Relaxed structures from a DFT study of these cases:
- solid Zr(C6H10NO2)2(OtBu)2 (C6H10NO2 has SMILES CC([O-])=CC(=O)N(C)C); molecular crystal, 2 formula units per primitive cell, hypothetical packing copied from the Ti analogue
- gaseous Zr(C6H10NO2)2(OtBu)2 (C6H10NO2 has SMILES CC([O-])=CC(=O)N(C)C); 2 formula units per primitive cell, hypothetical packing copied from the Ti analogue

They can include metastable forms, forms that only their symmetry keeps from distorting, and reference structures, such as a clean host or a free molecule. Many lattices were held, and may come from another functional.

The crystal (ZrC20H38N2O6), relaxed in rev-vdW-DF2 with the lattice free:
{"group": "C2/c", "cell": {"a": 9.592, "b": 15.489, "c": 16.995, "beta": 97.02}, "sites": [["C", "8f", 0.0366, 0.4695, 0.3897], ["C", "8f", 0.0398, 0.1581, 0.4694], ["C", "8f", 0.1119, 0.2107, 0.8494], ["C", "8f", 0.1348, 0.1149, 0.4147], ["C", "8f", 0.148, 0.0182, 0.4325], ["C", "8f", 0.1652, 0.3796, 0.3055], ["C", "8f", 0.2203, 0.3419, 0.5762], ["C", "8f", 0.2249, 0.2031, 0.7957], ["C", "8f", 0.2289, 0.4663, 0.8243], ["C", "8f", 0.2343, 0.1298, 0.7498], ["H", "8f", 0.0025, 0.4071, 0.092], ["H", "8f", 0.0282, 0.2273, 0.4552], ["H", "8f", 0.0413, 0.1547, 0.8455], ["H", "8f", 0.0438, 0.0127, 0.9235], ["H", "8f", 0.0487, 0.2692, 0.8338], ["H", "8f", 0.0505, 0.4967, 0.6464], ["H", "8f", 0.0651, 0.1282, 0.0384], ["H", "8f", 0.0713, 0.4907, 0.942], ["H", "8f", 0.0845, 0.1514, 0.5321], ["H", "8f", 0.1544, 0.3707, 0.6181], ["H", "8f", 0.158, 0.0221, 0.1752], ["H", "8f", 0.1604, 0.2187, 0.9113], ["H", "8f", 0.1611, 0.0775, 0.7569], ["H", "8f", 0.1667, 0.3495, 0.5155], ["H", "8f", 0.1876, 0.4401, 0.7655], ["H", "8f", 0.1932, 0.007, 0.4945], ["H", "8f", 0.2155, 0.0133, 0.893], ["H", "8f", 0.2162, 0.4164, 0.8687], ["H", "8f", 0.2314, 0.2725, 0.5895], ["N", "8f", 0.1539, 0.456, 0.344], ["O", "8f", 0.0725, 0.125, 0.3347], ["O", "8f", 0.0841, 0.3174, 0.3216], ["O", "8f", 0.1902, 0.231, 0.202], ["Zr", "4e", 0, 0.2061, 0.25]]}

A free molecule (20 C, 38 H, 2 N, 6 O and 1 Zr atoms), relaxed in rev-vdW-DF2:
67
pbc="F F F"
H -3.337 1.984 0.566
H 0.056 -0.899 -3.819
H -4.063 1.072 2.566
H -2.738 0.874 3.758
H -3.344 -0.542 2.887
H 2.272 -0.479 -4.342
H 3.406 -1.095 -3.095
H 3.055 0.637 -3.173
H 0.233 2.517 -2.194
H -0.493 4.154 -2.271
H -1.026 2.884 -3.416
H -3.137 3.557 -2.641
H -3.279 3.972 -0.912
H -3.808 2.366 -1.503
H -2.885 -1.639 -0.436
H -3.444 -2.852 -1.632
H -4.104 -1.187 -1.67
H -3.489 -1.365 -3.929
H -1.975 -2.233 -4.298
H -2.004 -0.443 -4.26
H 1.218 2.77 3.364
H 0.789 3.287 1.71
H 2.065 4.159 2.618
H 4.539 1.273 2.429
H 3.428 1.593 3.787
H 4.338 2.942 3.043
H 3.898 1.983 0.073
H 2.357 2.841 -0.203
H 3.71 3.678 0.62
H 2.259 -3.92 0.082
H 0.546 -3.729 -0.386
H 1.075 -5.197 0.495
H 1.698 -3.337 3.755
H 2.934 -3.697 2.52
H 1.762 -4.96 3.005
H -0.73 -3.031 3.068
H -0.739 -4.661 2.326
H -1.195 -3.225 1.355
O -0.141 1.489 -0.273
O -0.723 -1.203 -0.584
O -0.962 0.116 1.949
O 1.853 -0.411 -1.066
O 2.037 0.945 1.637
O 1.162 -2.003 1.535
C -2.348 1.539 0.625
C 0.209 -0.831 -2.745
C -1.364 1.865 -0.363
C -0.873 -1.125 -1.855
C -2.079 0.738 1.728
C 1.496 -0.546 -2.306
N -1.71 2.628 -1.445
N -2.125 -1.359 -2.357
C -3.132 0.535 2.787
C 2.61 -0.362 -3.304
C -0.691 3.073 -2.384
C -3.053 3.156 -1.622
C -3.2 -1.786 -1.474
C -2.401 -1.352 -3.785
C 1.622 3.169 2.421
C 3.815 1.994 2.838
C 3.193 2.712 0.502
C 1.221 -4.109 0.397
C 1.891 -3.882 2.819
C -0.523 -3.595 2.145
C 2.664 2.2 1.848
C 0.938 -3.392 1.723
Zr 0.765 -0.253 0.759

A free molecule (20 C, 38 H, 2 N, 6 O and 1 Zr atoms), relaxed in rev-vdW-DF2:
67
pbc="F F F"
H -3.621 1.34 -0.595
H -0.207 -3.894 -0.601
H -3.82 2.838 1.159
H -2.346 3.834 1.385
H -2.669 2.495 2.495
H 3.146 -3.383 -1.132
H 2.353 -2.781 -2.594
H 1.737 -4.27 -1.8
H -0.705 -1.093 -3.091
H -1.796 -0.474 -4.372
H -2.178 -2.012 -3.538
H -4.253 -0.963 -3.257
H -4.249 0.789 -2.925
H -4.453 -0.384 -1.588
H -2.769 -2.55 2.929
H -3.828 -1.914 1.633
H -2.377 -0.99 2.137
H -3.504 -4.076 0.78
H -1.886 -4.8 0.982
H -2.358 -4.063 -0.58
H 4.33 2.605 -1.596
H 3.378 4.003 -1.03
H 3.771 3.836 -2.768
H 1.455 0.862 -3.28
H 3.194 0.741 -2.897
H 2.631 1.919 -4.122
H 0.112 2.831 -2.481
H 0.894 4.134 -1.544
H 1.217 3.98 -3.298
H 3.189 -1.457 2.94
H 1.438 -1.777 3.081
H 2.417 -1.49 4.554
H 2.96 2.2 3.788
H 4.084 0.881 3.364
H 3.331 0.922 4.986
H 0.466 1.735 3.953
H 0.771 0.466 5.18
H -0.144 0.079 3.689
O -0.545 0.294 -1.376
O -0.442 -1.011 1.07
O -0.685 1.837 0.88
O 1.752 -1.211 -0.555
O 1.925 1.805 -0.837
O 1.84 0.61 1.996
C -2.552 1.199 -0.464
C 0.064 -2.881 -0.316
C -1.823 0.394 -1.397
C -0.777 -2.148 0.58
C -1.943 1.898 0.572
C 1.281 -2.398 -0.781
N -2.492 -0.289 -2.377
N -1.983 -2.669 0.965
C -2.76 2.815 1.444
C 2.168 -3.275 -1.627
C -1.751 -1.006 -3.404
C -3.934 -0.197 -2.539
C -2.783 -1.993 1.975
C -2.445 -3.971 0.512
C 3.503 3.283 -1.854
C 2.385 1.439 -3.161
C 1.037 3.417 -2.368
C 2.277 -1.2 3.5
C 3.164 1.126 3.916
C 0.691 0.667 4.099
C 2.211 2.483 -2.05
C 1.992 0.302 3.373
Zr 0.91 0.559 0.277
